Relaxed structures from a DFT study of the aqueous cleavage of the Si-N bond of Si(OSi(OH)3)(OH)2-NHSiH3 (a cluster model of nitride with silica on it) by water (helped by H3PO4); 3 further explicit waters

They can include metastable forms and fragments. Learned potentials proposed many of the starting structures.

The reactants' complex (20 H, 1 N, 14 O, 1 P and 3 Si atoms, singlet), relaxed in B3LYP-D4 in a continuum of water:
39
pbc="F F F"
O 1.556 -1.903 0.591
Si 1.44 -1.728 -1.036
O 0.721 -3.008 -1.732
O 2.932 -1.56 -1.652
O 0.558 -0.385 -1.34
Si 0.019 1.115 -1.48
O -1.433 1.217 -2.172
O 1.048 2.114 -2.218
N -0.179 1.697 0.232
Si -0.493 3.457 0.587
O -1.753 -3.163 -0.701
O -2.621 -1.529 3.3
P -1.469 -1.023 2.313
O -0.47 -0.285 3.312
O -0.83 -2.26 1.739
O -2.027 -0.024 1.327
O 1.714 0.47 1.959
O 3.526 1.042 -2.342
O -3.005 -0.636 -1.088
H 0.698 -2.098 1.067
H -0.221 -3.159 -1.434
H 3.219 -0.651 -1.912
H -2.122 0.562 -1.86
H 1.995 1.822 -2.293
H 0.653 1.392 0.793
H -1.516 3.909 -0.373
H -0.969 3.511 1.982
H 0.792 4.157 0.408
H -1.503 -2.928 0.224
H -2.257 -2.376 -0.999
H -3.213 -0.827 3.62
H 0.37 0.044 2.88
H -0.954 1.109 0.662
H 1.897 -0.384 1.5
H 2.54 0.749 2.382
H 3.936 1.108 -3.22
H 4.164 1.453 -1.735
H -3.968 -0.556 -1.151
H -2.772 -0.444 -0.139

The products' complex (20 H, 1 N, 14 O, 1 P and 3 Si atoms, singlet), relaxed in B3LYP-D4 in a continuum of water:
39
pbc="F F F"
O -1.306 -1.58 1.024
Si -2.068 -0.126 0.956
O -3.667 -0.243 1.279
O -1.315 0.881 1.984
O -2.017 0.469 -0.556
Si -1.331 0.432 -2.039
O -2.248 1.336 -3.043
O -1.335 -1.091 -2.619
N 0.718 2.364 0.564
Si 1.331 4.042 0.891
O -2.157 -3.142 -0.937
O 2.298 0.196 1.21
P 2.314 -0.955 0.235
O 2.1 -0.597 -1.213
O 3.715 -1.726 0.285
O 1.308 -2.093 0.708
O 0.179 1.047 -1.964
O 0.738 0.102 3.404
O 1.007 -2.213 -3.073
H -1.65 -2.264 0.377
H -3.941 -0.491 2.175
H -0.581 0.537 2.582
H -2.58 2.193 -2.738
H -0.46 -1.532 -2.846
H 1.409 1.606 0.815
H 0.252 4.967 0.499
H 1.623 4.092 2.335
H 2.541 4.2 0.062
H 0.358 -1.818 0.847
H -1.995 -2.471 -1.639
H 0.488 2.184 -0.434
H -0.136 2.116 1.103
H 4.019 -1.948 1.182
H -3.113 -3.303 -0.951
H 0.929 0.44 -1.689
H 0.675 -0.806 3.737
H 1.385 0.062 2.652
H 1.516 -1.729 -2.373
H 0.998 -3.14 -2.791

An intermediate (20 H, 1 N, 14 O, 1 P and 3 Si atoms, singlet), relaxed in B3LYP-D4 in a continuum of water:
39
pbc="F F F"
O 1.749 -1.521 -1.453
Si 0.39 -0.805 -2.046
O -0.931 -1.73 -1.845
O 0.459 -0.558 -3.659
O 0.311 0.604 -1.261
Si 0.014 1.62 0.002
O -0.868 2.985 -0.303
O 0.748 1.309 1.441
N 1.608 2.65 -0.52
Si 1.867 2.933 -2.287
O -1.522 0.711 0.507
O 0.576 -2.821 2.244
P -0.902 -2.748 1.677
O -0.99 -3.228 0.258
O -1.651 -3.855 2.562
O -1.496 -1.383 1.959
O 2.242 -1.081 1.267
O -3.079 -0.024 -1.454
O -0.429 0.402 3.658
H 1.993 -2.404 -1.771
H -0.975 -2.308 -1.016
H 1.156 0.009 -4.022
H -1.814 2.947 -0.101
H 0.239 1.028 2.251
H 2.423 2.154 -0.137
H 2.741 4.119 -2.418
H 2.534 1.734 -2.828
H 0.558 3.174 -2.92
H -1.454 -0.146 1.064
H -2.191 0.505 -0.223
H 1.22 -2.126 1.872
H 1.588 3.541 -0.008
H -1.708 -3.639 3.509
H 2.188 -1.261 0.302
H 1.821 -0.2 1.373
H -3.905 -0.441 -1.164
H -2.485 -0.765 -1.714
H -0.888 -0.337 3.186
H -1.138 0.958 4.016

An intermediate (20 H, 1 N, 14 O, 1 P and 3 Si atoms, singlet), relaxed in B3LYP-D4 in a continuum of water:
39
pbc="F F F"
O 1.034 -3.839 -1.517
Si 0.896 -2.434 -0.687
O 0.141 -2.75 0.735
O 2.384 -1.794 -0.377
O 0.034 -1.426 -1.594
Si -1.265 -0.295 -1.503
O -1.82 -0.608 -3.042
O -0.29 1.049 -1.226
N -2.778 1.043 -1.425
Si -2.562 2.583 -2.335
O -1.722 0.345 2.261
O 3.099 -1.161 2.132
P 1.927 -0.217 2.653
O 2.352 0.049 4.169
O 1.937 1.083 1.874
O 0.625 -0.968 2.692
O 2.41 0.819 -0.814
O -0.279 2.112 1.162
O -2.028 -0.99 -0.176
H 1.511 -4.575 -1.105
H 0.311 -2.129 1.495
H 2.517 -0.857 -0.688
H -1.298 -1.28 -3.503
H 0.685 0.904 -1.251
H -2.949 1.255 -0.435
H -3.91 3.077 -2.701
H -1.897 3.543 -1.434
H -1.773 2.326 -3.552
H -0.925 -0.177 2.534
H -0.954 1.488 1.654
H 2.93 -1.494 1.206
H 3.088 0.675 4.28
H 2.371 1.033 0.151
H -3.625 0.552 -1.733
H 3.105 1.372 -1.2
H 0.639 1.76 1.482
H -0.334 1.811 0.197
H -2.019 -0.113 1.442
H -1.569 -1.773 0.18
